Relaxed structures from a DFT study of CH3NCH adsorbed on Co/Si-terminated CoSi2(110)

They can include metastable forms and reference structures, such as a clean host or a free molecule. Learned potentials proposed many of the starting structures, and made any amorphous part.

A slab (C2Co30H4NSi60), relaxed in rev-vdW-DF2 with the first 54 atoms held:
97
Lattice="11.3475 0 0 -3.7825 10.6985 0 0 0 25" pbc="T T F"
Co 0 0 6
Si 6.935 0.446 6
Si 9.456 1.337 6
Co 5.043 1.783 6
Si 0.63 2.229 6
Si 3.152 3.12 6
Co -1.261 3.566 6
Si 5.674 4.012 6
Si 8.195 4.904 6
Co 3.783 5.349 6
Si -0.63 5.795 6
Si 1.891 6.687 6
Co -2.522 7.132 6
Si 4.413 7.578 6
Si 6.935 8.47 6
Co 2.522 8.915 6
Si -1.891 9.361 6
Si 0.63 10.253 6
Si 1.261 0.446 7.891
Co 8.195 0.892 7.891
Si 3.783 1.337 7.891
Si 6.304 2.229 7.891
Co 1.891 2.675 7.891
Si 8.826 3.12 7.891
Si 0 4.012 7.891
Co 6.935 4.458 7.891
Si 2.522 4.904 7.891
Si 5.043 5.795 7.891
Co 0.63 6.241 7.891
Si 7.565 6.687 7.891
Si -1.261 7.578 7.891
Co 5.674 8.024 7.891
Si 1.261 8.47 7.891
Si 3.782 9.361 7.891
Co -0.63 9.807 7.891
Si 6.304 10.253 7.891
Co 0 0 9.783
Si 6.935 0.446 9.783
Si 9.456 1.337 9.783
Co 5.043 1.783 9.783
Si 0.63 2.229 9.783
Si 3.152 3.12 9.783
Co -1.261 3.566 9.783
Si 5.674 4.012 9.783
Si 8.195 4.904 9.783
Co 3.783 5.349 9.783
Si -0.63 5.795 9.783
Si 1.891 6.687 9.783
Co -2.522 7.132 9.783
Si 4.413 7.578 9.783
Si 6.935 8.47 9.783
Co 2.522 8.915 9.783
Si -1.891 9.361 9.783
Si 0.63 10.253 9.783
Co 8.162 0.879 11.649
Co 1.9 2.672 11.616
Co 0.633 6.239 11.615
Co -0.624 9.821 11.61
Si 1.257 0.443 11.682
Si 3.79 1.34 11.694
Si 6.281 2.239 11.695
Si 8.825 3.088 11.654
Si 0 4.011 11.68
Co 6.942 4.485 11.712
Si 2.516 4.899 11.689
Si 5.01 5.779 11.699
Si 7.63 6.698 11.721
Si -1.247 7.59 11.7
Co 5.697 7.999 11.735
Si 1.257 8.473 11.693
Si 3.772 9.342 11.695
Si 6.284 10.279 11.654
Si 6.895 0.438 13.504
Si 9.481 1.341 13.524
Si 0.609 2.227 13.497
Co 10.07 3.564 13.508
Si 5.584 3.994 13.479
Si 4.296 7.533 13.472
Si 6.977 8.492 13.525
Co 7.549 10.688 13.525
Co 5.014 1.779 13.577
Si 3.073 3.084 13.558
Si 8.197 4.885 13.578
Co 3.722 5.322 13.582
Si -0.598 5.771 13.558
Si 1.812 6.666 13.56
Co -2.378 7.213 13.642
Co 2.486 8.912 13.565
Si -1.845 9.446 13.562
Si 0.566 10.238 13.557
C 7.95 6.12 14.976
N 7.417 7.402 14.992
H 8.399 5.833 15.938
H 7.442 9.193 16.12
C 7.481 8.108 16.292
H 8.412 7.856 16.82
H 6.61 7.812 16.895

A slab (C2Co30H4NSi60), relaxed in rev-vdW-DF2 with the first 54 atoms held:
97
Lattice="11.3475 0 0 -3.7825 10.6985 0 0 0 25" pbc="T T F"
Co 0 0 6
Si 6.935 0.446 6
Si 9.456 1.337 6
Co 5.043 1.783 6
Si 0.63 2.229 6
Si 3.152 3.12 6
Co -1.261 3.566 6
Si 5.674 4.012 6
Si 8.195 4.904 6
Co 3.783 5.349 6
Si -0.63 5.795 6
Si 1.891 6.687 6
Co -2.522 7.132 6
Si 4.413 7.578 6
Si 6.935 8.47 6
Co 2.522 8.915 6
Si -1.891 9.361 6
Si 0.63 10.253 6
Si 1.261 0.446 7.891
Co 8.195 0.892 7.891
Si 3.783 1.337 7.891
Si 6.304 2.229 7.891
Co 1.891 2.675 7.891
Si 8.826 3.12 7.891
Si 0 4.012 7.891
Co 6.935 4.458 7.891
Si 2.522 4.904 7.891
Si 5.043 5.795 7.891
Co 0.63 6.241 7.891
Si 7.565 6.687 7.891
Si -1.261 7.578 7.891
Co 5.674 8.024 7.891
Si 1.261 8.47 7.891
Si 3.782 9.361 7.891
Co -0.63 9.807 7.891
Si 6.304 10.253 7.891
Co 0 0 9.783
Si 6.935 0.446 9.783
Si 9.456 1.337 9.783
Co 5.043 1.783 9.783
Si 0.63 2.229 9.783
Si 3.152 3.12 9.783
Co -1.261 3.566 9.783
Si 5.674 4.012 9.783
Si 8.195 4.904 9.783
Co 3.783 5.349 9.783
Si -0.63 5.795 9.783
Si 1.891 6.687 9.783
Co -2.522 7.132 9.783
Si 4.413 7.578 9.783
Si 6.935 8.47 9.783
Co 2.522 8.915 9.783
Si -1.891 9.361 9.783
Si 0.63 10.253 9.783
Co 8.217 0.874 11.649
Co 0.589 6.244 11.635
Co 5.656 8.025 11.595
Co -0.605 9.813 11.596
Si 1.272 0.414 11.692
Si 3.789 1.336 11.672
Si 6.329 2.22 11.689
Co 1.902 2.657 11.65
Si 8.835 3.103 11.697
Si 0.02 4.015 11.655
Si 2.48 4.901 11.656
Si 5.019 5.807 11.707
Si 7.549 6.724 11.703
Si -1.265 7.606 11.684
Si 1.276 8.466 11.699
Si 3.768 9.347 11.713
Si 6.326 10.231 11.707
Co 6.944 4.471 11.76
Si 6.933 0.44 13.529
Si 9.548 1.311 13.526
Co 5.02 1.735 13.504
Si 0.643 2.124 13.537
Co -1.162 3.554 13.494
Si 5.547 3.994 13.51
Si 8.363 5.025 13.482
Co 3.646 5.393 13.505
Co -2.545 7.372 13.537
Si 3.16 3.134 13.58
Si -0.668 5.891 13.627
Si 1.755 6.694 13.579
Si 4.438 7.576 13.555
Si 6.738 8.397 13.608
Co 2.522 8.881 13.578
Si -1.666 9.478 13.62
Si 0.642 10.215 13.559
Co -3.712 10.543 13.578
C 7.543 4.824 15.143
N 6.31 4.373 15.165
H 8.029 5.056 16.101
H 4.996 3.274 16.387
C 5.555 4.219 16.413
H 4.835 5.046 16.51
H 6.244 4.224 17.268

A slab (C2Co30H4NSi60), relaxed in rev-vdW-DF2 with the first 54 atoms held:
97
Lattice="11.3475 0 0 -3.7825 10.6985 0 0 0 25" pbc="T T F"
Co 0 0 6
Si 6.935 0.446 6
Si 9.456 1.337 6
Co 5.043 1.783 6
Si 0.63 2.229 6
Si 3.152 3.12 6
Co -1.261 3.566 6
Si 5.674 4.012 6
Si 8.195 4.904 6
Co 3.783 5.349 6
Si -0.63 5.795 6
Si 1.891 6.687 6
Co -2.522 7.132 6
Si 4.413 7.578 6
Si 6.935 8.47 6
Co 2.522 8.915 6
Si -1.891 9.361 6
Si 0.63 10.253 6
Si 1.261 0.446 7.891
Co 8.195 0.892 7.891
Si 3.783 1.337 7.891
Si 6.304 2.229 7.891
Co 1.891 2.675 7.891
Si 8.826 3.12 7.891
Si 0 4.012 7.891
Co 6.935 4.458 7.891
Si 2.522 4.904 7.891
Si 5.043 5.795 7.891
Co 0.63 6.241 7.891
Si 7.565 6.687 7.891
Si -1.261 7.578 7.891
Co 5.674 8.024 7.891
Si 1.261 8.47 7.891
Si 3.782 9.361 7.891
Co -0.63 9.807 7.891
Si 6.304 10.253 7.891
Co 0 0 9.783
Si 6.935 0.446 9.783
Si 9.456 1.337 9.783
Co 5.043 1.783 9.783
Si 0.63 2.229 9.783
Si 3.152 3.12 9.783
Co -1.261 3.566 9.783
Si 5.674 4.012 9.783
Si 8.195 4.904 9.783
Co 3.783 5.349 9.783
Si -0.63 5.795 9.783
Si 1.891 6.687 9.783
Co -2.522 7.132 9.783
Si 4.413 7.578 9.783
Si 6.935 8.47 9.783
Co 2.522 8.915 9.783
Si -1.891 9.361 9.783
Si 0.63 10.253 9.783
Co 1.852 2.666 11.611
Co 6.946 4.482 11.596
Co 0.651 6.236 11.618
Co -0.596 9.812 11.646
Si 1.276 0.438 11.662
Si 3.755 1.354 11.68
Si 6.288 2.275 11.704
Si 8.822 3.14 11.701
Si 0.002 4.022 11.67
Si 2.535 4.878 11.695
Si 5.037 5.762 11.706
Si 7.596 6.698 11.719
Si -1.248 7.575 11.694
Co 5.665 7.993 11.655
Si 1.254 8.459 11.66
Si 3.788 9.347 11.697
Si 6.295 10.228 11.69
Co 8.182 0.897 11.764
Si 6.728 0.438 13.483
Si 9.569 1.387 13.522
Co 4.897 1.978 13.536
Co -1.225 3.668 13.505
Si 4.348 7.496 13.522
Si 6.966 8.469 13.51
Co 2.46 8.847 13.498
Si -1.837 9.347 13.542
Co -3.713 10.671 13.495
Si 0.602 2.238 13.614
Si 2.891 3.067 13.625
Si 5.857 4.082 13.6
Si 8.173 4.897 13.554
Co 3.821 5.185 13.58
Si -0.536 5.866 13.566
Si 1.928 6.596 13.559
Co -2.471 7.129 13.587
Si 0.604 10.347 13.614
C 7.496 0.769 15.147
N 8.745 1.175 15.176
H 6.97 0.636 16.104
H 10.442 1.035 16.412
C 9.44 1.487 16.428
H 9.553 2.578 16.523
H 8.869 1.097 17.28

A slab (C2Co30H4NSi60), relaxed in rev-vdW-DF2 with the first 54 atoms held:
97
Lattice="11.3475 0 0 -3.7825 10.6985 0 0 0 25" pbc="T T F"
Co 0 0 6
Si 6.935 0.446 6
Si 9.456 1.337 6
Co 5.043 1.783 6
Si 0.63 2.229 6
Si 3.152 3.12 6
Co -1.261 3.566 6
Si 5.674 4.012 6
Si 8.195 4.904 6
Co 3.783 5.349 6
Si -0.63 5.795 6
Si 1.891 6.687 6
Co -2.522 7.132 6
Si 4.413 7.578 6
Si 6.935 8.47 6
Co 2.522 8.915 6
Si -1.891 9.361 6
Si 0.63 10.253 6
Si 1.261 0.446 7.891
Co 8.195 0.892 7.891
Si 3.783 1.337 7.891
Si 6.304 2.229 7.891
Co 1.891 2.675 7.891
Si 8.826 3.12 7.891
Si 0 4.012 7.891
Co 6.935 4.458 7.891
Si 2.522 4.904 7.891
Si 5.043 5.795 7.891
Co 0.63 6.241 7.891
Si 7.565 6.687 7.891
Si -1.261 7.578 7.891
Co 5.674 8.024 7.891
Si 1.261 8.47 7.891
Si 3.782 9.361 7.891
Co -0.63 9.807 7.891
Si 6.304 10.253 7.891
Co 0 0 9.783
Si 6.935 0.446 9.783
Si 9.456 1.337 9.783
Co 5.043 1.783 9.783
Si 0.63 2.229 9.783
Si 3.152 3.12 9.783
Co -1.261 3.566 9.783
Si 5.674 4.012 9.783
Si 8.195 4.904 9.783
Co 3.783 5.349 9.783
Si -0.63 5.795 9.783
Si 1.891 6.687 9.783
Co -2.522 7.132 9.783
Si 4.413 7.578 9.783
Si 6.935 8.47 9.783
Co 2.522 8.915 9.783
Si -1.891 9.361 9.783
Si 0.63 10.253 9.783
Co 8.191 0.903 11.604
Co 1.937 2.663 11.622
Co 0.617 6.249 11.617
Co -0.658 9.797 11.61
Si 1.246 0.453 11.702
Si 3.812 1.308 11.718
Si 6.282 2.191 11.739
Si 8.859 3.1 11.697
Si 0.029 3.997 11.683
Si 2.502 4.896 11.659
Si 5.029 5.827 11.672
Si 7.56 6.692 11.683
Si -1.276 7.577 11.694
Co 5.673 8.046 11.667
Si 1.253 8.484 11.692
Si 3.759 9.372 11.693
Si 6.31 10.282 11.707
Co 6.909 4.433 11.769
Si 8.365 4.929 13.42
Co 3.713 5.347 13.493
Si 1.862 6.73 13.53
Si 4.334 7.561 13.516
Si 6.973 8.496 13.513
Co -0.008 0.055 13.573
Si 7.09 0.433 13.57
Si 9.387 1.315 13.585
Si 0.775 2.261 13.581
Si 3.168 3.047 13.609
Co -1.181 3.522 13.558
Si 5.554 4.025 13.557
Si -0.576 5.794 13.555
Co -2.507 7.142 13.559
Co 2.479 8.981 13.574
Si -1.887 9.397 13.56
Si 0.484 10.174 13.57
Co 5.104 1.614 13.683
C 5.772 2.333 15.276
N 6.09 3.612 15.266
H 5.871 1.798 16.238
H 7.575 4.658 16.342
C 6.503 4.413 16.412
H 5.933 5.354 16.422
H 6.314 3.855 17.34

A slab (C2Co30H4NSi60), relaxed in rev-vdW-DF2 with the first 54 atoms held:
97
Lattice="11.3475 0 0 -3.7825 10.6985 0 0 0 25" pbc="T T F"
Co 0 0 6
Si 6.935 0.446 6
Si 9.456 1.337 6
Co 5.043 1.783 6
Si 0.63 2.229 6
Si 3.152 3.12 6
Co -1.261 3.566 6
Si 5.674 4.012 6
Si 8.195 4.904 6
Co 3.783 5.349 6
Si -0.63 5.795 6
Si 1.891 6.687 6
Co -2.522 7.132 6
Si 4.413 7.578 6
Si 6.935 8.47 6
Co 2.522 8.915 6
Si -1.891 9.361 6
Si 0.63 10.253 6
Si 1.261 0.446 7.891
Co 8.195 0.892 7.891
Si 3.783 1.337 7.891
Si 6.304 2.229 7.891
Co 1.891 2.675 7.891
Si 8.826 3.12 7.891
Si 0 4.012 7.891
Co 6.935 4.458 7.891
Si 2.522 4.904 7.891
Si 5.043 5.795 7.891
Co 0.63 6.241 7.891
Si 7.565 6.687 7.891
Si -1.261 7.578 7.891
Co 5.674 8.024 7.891
Si 1.261 8.47 7.891
Si 3.782 9.361 7.891
Co -0.63 9.807 7.891
Si 6.304 10.253 7.891
Co 0 0 9.783
Si 6.935 0.446 9.783
Si 9.456 1.337 9.783
Co 5.043 1.783 9.783
Si 0.63 2.229 9.783
Si 3.152 3.12 9.783
Co -1.261 3.566 9.783
Si 5.674 4.012 9.783
Si 8.195 4.904 9.783
Co 3.783 5.349 9.783
Si -0.63 5.795 9.783
Si 1.891 6.687 9.783
Co -2.522 7.132 9.783
Si 4.413 7.578 9.783
Si 6.935 8.47 9.783
Co 2.522 8.915 9.783
Si -1.891 9.361 9.783
Si 0.63 10.253 9.783
Co 1.858 2.672 11.602
Co 6.954 4.477 11.594
Co 0.62 6.211 11.627
Co 5.703 8.002 11.646
Si 1.244 8.416 11.615
Si 3.824 9.323 11.624
Si 1.24 0.45 11.704
Si 3.786 1.384 11.713
Si 6.269 2.266 11.707
Si 8.83 3.143 11.707
Si -0.029 3.994 11.713
Si 2.535 4.893 11.685
Si 5.035 5.775 11.687
Si 7.607 6.683 11.713
Si -1.263 7.582 11.694
Co -0.597 9.845 11.732
Si 6.301 10.254 11.691
Co 8.143 0.899 11.769
Co 2.518 8.852 13.423
Si 9.521 1.369 13.51
Si 2.993 3.123 13.538
Si 5.785 4.139 13.531
Si -0.587 5.816 13.532
Si 1.911 6.635 13.53
Si 4.374 7.527 13.498
Si 6.944 8.464 13.518
Si -1.921 9.338 13.526
Si 6.85 0.339 13.55
Co 4.961 2.005 13.629
Si 0.659 2.252 13.575
Co -1.264 3.587 13.591
Si 8.146 4.879 13.583
Co 3.797 5.283 13.581
Co -2.498 7.116 13.587
Si 0.642 10.15 13.645
Co 7.553 10.692 13.575
N 6.024 1.117 15.044
C 4.682 0.685 15.055
H 4.087 0.892 15.95
H 7.499 2.353 15.886
C 6.629 1.767 16.211
H 5.902 2.438 16.69
H 6.957 0.998 16.928
